Relaxed point defects in InAsS4 (I-4)

Each is one defect in a periodic cell, named by the atoms that it adds and removes. Nearby atoms may have rearranged, and its site needn't be the most stable one. Unless it was free, the lattice is the bulk crystal's, which may come from another functional.

Ru in place of one In atom (As8In7RuS32, charge -1), loosely relaxed in r2SCAN+rVV10:
48
Lattice="-11.4067 0 0 0 -11.4067 0 -5.7033 -5.7033 9.3296" pbc="T T T"
Ru -11.412 -11.395 0.391
S -1.371 -9.61 0.899
S -10.023 -1.754 0.951
S -7.126 -9.736 1.114
S -7.118 -4.025 1.141
S -4.269 -1.654 1.148
S -4.293 -7.351 1.181
S -9.964 -7.278 1.239
S -1.43 -4.098 1.196
As -5.713 -8.569 2.292
As -11.438 -8.511 2.27
As -11.366 -2.892 2.267
As -5.694 -2.839 2.288
S -12.564 -12.866 3.424
S -6.902 -12.839 3.426
S -10.247 -9.959 3.418
S -4.508 -9.981 3.427
S -6.897 -7.167 3.459
S -12.594 -7.139 3.518
S -10.229 -4.272 3.513
S -4.52 -4.255 3.45
In -8.587 -8.565 4.637
In -14.235 -2.861 4.63
In -2.866 -8.555 4.655
In -8.547 -2.854 4.653
S -4.28 -12.612 5.8
S -9.953 -12.537 5.774
S -12.853 -10.251 5.805
S -7.123 -10.179 5.852
S -4.303 -6.949 5.85
S -7.109 -4.451 5.851
S -9.87 -6.911 5.96
S -12.952 -4.503 5.97
As -14.263 -11.437 6.959
As -8.541 -11.388 6.972
As -14.361 -5.764 7.106
As -8.445 -5.658 7.097
S -9.763 -15.643 8.127
S -13.066 -12.845 8.115
S -15.413 -10.018 8.145
S -9.751 -9.993 8.13
S -13.034 -7.182 8.131
S -7.4 -12.822 8.162
S -15.751 -15.971 8.403
S -7.064 -6.847 8.417
In -11.416 -11.412 9.304
In -5.702 -11.414 9.311
In -11.399 -5.705 9.263

Ru in place of one In atom (As8In7RuS32, charge +1), loosely relaxed in r2SCAN+rVV10:
48
Lattice="-11.4067 0 0 0 -11.4067 0 -5.7033 -5.7033 9.3296" pbc="T T T"
In -11.405 -5.721 0.041
In -5.715 -5.714 0.003
S -1.234 -9.881 1.049
S -10.173 -1.481 1.04
S -7.151 -9.748 1.123
S -7.107 -3.987 1.129
S -1.459 -4.002 1.137
S -4.256 -1.636 1.146
S -9.93 -7.388 1.189
S -4.306 -7.391 1.18
As -5.725 -8.592 2.298
As -11.484 -2.839 2.331
As -5.686 -2.816 2.284
As -11.305 -8.578 2.355
S -12.667 -7.211 3.344
S -10.13 -4.211 3.314
S -6.882 -12.799 3.418
S -4.539 -10.026 3.428
S -6.875 -7.177 3.493
S -4.541 -4.241 3.471
S -12.57 -12.864 3.594
S -10.219 -9.976 3.605
In -8.54 -14.196 4.616
In -2.878 -8.622 4.617
In -2.912 -14.248 4.704
In -8.498 -8.576 4.738
S -4.274 -6.872 5.722
S -7.155 -4.53 5.735
S -9.938 -12.539 5.817
S -4.309 -12.552 5.859
S -12.858 -10.217 5.868
S -7.069 -10.2 5.949
S -9.934 -6.969 5.995
S -12.896 -4.454 5.975
As -14.283 -11.393 7.02
As -8.508 -11.422 7.03
As -14.269 -5.799 6.967
As -8.552 -5.621 6.983
S -9.728 -15.644 8.156
S -7.345 -12.858 8.178
S -13.099 -12.821 8.153
S -15.455 -9.985 8.199
S -9.704 -10.026 8.19
S -13.096 -7.17 8.159
S -15.617 -15.892 8.263
S -7.215 -6.939 8.276
Ru -5.718 -17.099 9.328
In -11.41 -5.702 9.292

Ru in place of one In atom (As8In7RuS32, charge +3), relaxed in r2SCAN+rVV10:
48
Lattice="-11.4067 0 0 0 -11.4067 0 -5.7033 -5.7033 9.3296" pbc="T T T"
In -5.727 -11.392 0.038
Ru -0.078 -11.403 0.004
S -1.447 -3.959 1.044
S -9.946 -7.482 1.082
S -7.036 -3.924 1.083
S -10.201 -1.296 1.143
S -7.194 -9.755 1.17
S -4.307 -7.433 1.156
S -4.187 -1.561 1.18
S -1.251 -10.08 1.254
As -5.747 -8.577 2.302
As -11.494 -2.923 2.345
As -5.607 -2.813 2.278
As -11.283 -8.524 2.395
S -12.772 -7.209 3.213
S -9.989 -4.222 3.156
S -4.474 -4.265 3.446
S -6.78 -12.806 3.455
S -4.592 -10.02 3.468
S -6.876 -7.133 3.49
S -12.472 -12.938 3.666
S -10.277 -9.934 3.682
In -8.517 -14.159 4.582
In -2.876 -8.665 4.617
In -2.935 -14.239 4.729
In -8.442 -8.573 4.744
S -4.244 -6.831 5.668
S -7.218 -4.606 5.669
S -9.931 -12.535 5.79
S -4.277 -12.47 5.823
S -12.807 -10.181 5.889
S -7.041 -10.23 5.925
S -9.955 -7.084 6.106
S -12.926 -4.365 6.145
As -8.649 -5.592 6.948
As -14.246 -11.356 7.028
As -8.484 -11.449 7.02
As -14.259 -5.825 6.972
S -15.879 -15.9 8.108
S -7.313 -12.908 8.133
S -9.71 -15.636 8.219
S -13.115 -12.799 8.186
S -15.461 -9.954 8.187
S -9.647 -10.047 8.2
S -7.127 -6.94 8.177
S -13.221 -7.151 8.319
In -11.386 -11.421 9.326
In -5.697 -11.438 9.293

Ru in place of one In atom (As8In7RuS32, charge -3), loosely relaxed in r2SCAN+rVV10:
48
Lattice="-11.4067 0 0 0 -11.4067 0 -5.7033 -5.7033 9.3296" pbc="T T T"
In -11.367 -5.821 0.115
In -5.662 -5.747 0.078
Ru -11.417 -11.184 0.329
S -7.847 -10.164 0.747
S -1.27 -9.407 0.818
S -4.46 -1.537 1.007
S -7.158 -4.013 1.112
S -1.359 -4.003 1.104
S -10.008 -1.505 1.115
S -4.258 -7.296 1.336
S -9.827 -7.111 1.554
As -5.683 -8.843 2.118
As -11.359 -2.761 2.233
As -5.754 -2.775 2.224
As -11.338 -8.412 2.429
S -12.655 -12.764 3.319
S -4.294 -10.12 3.323
S -6.904 -12.78 3.428
S -6.809 -7.383 3.419
S -4.547 -4.178 3.364
S -10.218 -4.166 3.454
S -10.311 -9.954 3.611
S -12.568 -7.086 3.628
In -8.562 -14.186 4.65
In -2.864 -8.631 4.602
In -2.796 -2.846 4.56
In -8.498 -8.603 4.684
S -4.333 -6.933 5.523
S -12.879 -4.547 5.661
S -9.912 -12.489 5.798
S -12.869 -10.347 5.848
S -4.258 -12.738 5.911
S -9.806 -6.855 5.899
S -7.128 -4.374 5.882
S -7.123 -10.202 5.965
As -14.398 -5.763 6.869
As -14.261 -11.502 7.031
As -8.458 -5.621 7.108
As -8.456 -11.489 7.156
S -12.97 -7.333 7.562
S -9.851 -15.687 8.179
S -13.067 -12.879 8.226
S -15.481 -10.094 8.161
S -9.781 -10.016 8.151
S -7.038 -6.784 8.404
S -7.31 -13.154 8.639
In -11.724 -5.777 8.98
S -15.421 -15.656 9.115

Ru in place of one In atom (As8In7RuS32, charge -2, atomic moments summing to 0.8 μB), loosely relaxed in r2SCAN+rVV10:
48
Lattice="-11.4067 0 0 0 -11.4067 0 -5.7033 -5.7033 9.3296" pbc="T T T"
In -5.668 -5.744 0.084
Ru -11.375 -11.305 0.667
S -7.889 -10.147 0.7
S -1.41 -9.531 1.084
S -7.15 -4.008 1.1
S -4.467 -1.537 1.056
S -1.367 -4.031 1.166
S -9.921 -1.664 1.228
S -4.21 -7.262 1.311
S -9.982 -7.202 1.313
As -5.681 -8.788 2.057
As -11.314 -2.892 2.328
As -5.761 -2.793 2.254
As -11.455 -8.412 2.39
S -6.822 -7.297 3.329
S -12.563 -12.814 3.356
S -4.417 -10.065 3.376
S -4.55 -4.195 3.386
S -6.919 -12.81 3.47
S -10.299 -9.895 3.528
S -10.186 -4.301 3.549
S -12.555 -7.052 3.646
In -2.899 -8.585 4.577
In -8.481 -8.525 4.597
In -2.812 -2.833 4.56
In -8.525 -14.267 4.691
S -4.333 -6.882 5.554
S -12.862 -4.516 5.665
S -9.959 -12.58 5.832
S -12.864 -10.306 5.773
S -7.147 -10.237 5.843
S -4.25 -12.693 5.886
S -7.082 -4.421 5.944
S -9.716 -6.936 6.066
As -14.352 -5.745 6.869
As -14.246 -11.443 6.981
As -8.56 -11.394 7.013
As -8.386 -5.629 7.23
S -12.951 -7.323 7.562
S -15.451 -10.004 8.095
S -13.074 -12.828 8.191
S -7.384 -12.834 8.157
S -9.75 -9.986 8.161
S -9.816 -15.711 8.259
S -6.834 -6.729 8.462
In -11.722 -5.791 9.015
S -15.497 -15.871 9.104
In -5.704 -11.407 9.293

Ru in place of one In atom (As8In7RuS32, atomic moments summing to 0.8 μB), loosely relaxed in r2SCAN+rVV10:
48
Lattice="-11.4067 0 0 0 -11.4067 0 -5.7033 -5.7033 9.3296" pbc="T T T"
Ru -11.418 -11.407 0.259
S -1.341 -9.732 1.021
S -10.06 -1.641 1.044
S -7.129 -9.73 1.114
S -7.115 -4.019 1.126
S -4.271 -1.656 1.138
S -4.288 -7.354 1.175
S -9.963 -7.329 1.186
S -1.434 -4.066 1.153
As -5.709 -8.566 2.285
As -11.394 -8.512 2.308
As -11.407 -2.904 2.3
As -5.694 -2.841 2.279
S -6.895 -12.839 3.423
S -4.516 -9.982 3.428
S -4.53 -4.263 3.448
S -12.567 -12.9 3.494
S -10.236 -9.938 3.488
S -6.886 -7.157 3.457
S -12.611 -7.132 3.474
S -10.196 -4.286 3.458
In -2.867 -8.561 4.639
In -8.539 -2.853 4.635
In -8.536 -8.558 4.672
In -2.881 -2.862 4.662
S -9.949 -12.556 5.775
S -4.286 -12.561 5.801
S -12.843 -10.222 5.817
S -4.314 -6.912 5.799
S -7.101 -4.487 5.818
S -7.103 -10.203 5.863
S -9.866 -6.934 6.004
S -12.963 -4.468 6.025
As -14.263 -11.401 6.964
As -8.53 -11.415 6.969
As -14.353 -5.788 7.065
As -8.469 -5.628 7.065
S -9.749 -15.639 8.139
S -13.091 -12.822 8.123
S -7.361 -12.842 8.124
S -15.44 -9.994 8.135
S -9.718 -10.015 8.136
S -13.079 -7.177 8.156
S -15.676 -15.937 8.379
S -7.163 -6.89 8.4
In -11.41 -11.414 9.299
In -5.702 -11.417 9.298
In -11.407 -5.703 9.271

Ru in place of one In atom (As8In7RuS32, charge +2, atomic moments summing to 0.8 μB), loosely relaxed in r2SCAN+rVV10:
48
Lattice="-11.4067 0 0 0 -11.4067 0 -5.7033 -5.7033 9.3296" pbc="T T T"
In -5.719 -11.403 0.026
S -9.932 -7.438 1.114
S -1.46 -3.989 1.08
S -7.051 -3.947 1.108
S -10.199 -1.394 1.088
S -1.249 -9.978 1.157
S -7.182 -9.752 1.158
S -4.316 -7.413 1.168
S -4.208 -1.6 1.172
As -5.746 -8.578 2.308
As -11.498 -2.89 2.329
As -5.625 -2.819 2.294
As -11.286 -8.545 2.365
S -12.731 -7.207 3.246
S -10.042 -4.22 3.196
S -6.807 -12.808 3.456
S -4.578 -10.016 3.457
S -6.883 -7.142 3.494
S -4.493 -4.266 3.468
S -12.506 -12.921 3.649
S -10.255 -9.943 3.65
In -8.531 -14.181 4.585
In -2.868 -8.642 4.608
In -2.922 -14.249 4.732
In -8.473 -8.567 4.744
S -4.239 -6.846 5.689
S -7.204 -4.572 5.701
S -9.933 -12.541 5.794
S -4.284 -12.489 5.825
S -12.82 -10.188 5.875
S -7.057 -10.22 5.926
S -9.953 -7.034 6.07
S -12.912 -4.394 6.107
As -14.259 -11.358 7.018
As -8.492 -11.444 7.019
As -14.257 -5.823 6.989
As -8.615 -5.599 6.972
S -7.319 -12.892 8.146
S -15.752 -15.895 8.181
S -9.722 -15.641 8.21
S -13.11 -12.795 8.169
S -15.455 -9.959 8.191
S -9.665 -10.045 8.193
S -7.184 -6.944 8.224
S -13.158 -7.171 8.264
Ru -5.762 -17.104 9.324
In -11.397 -11.416 9.326
In -5.695 -11.43 9.318
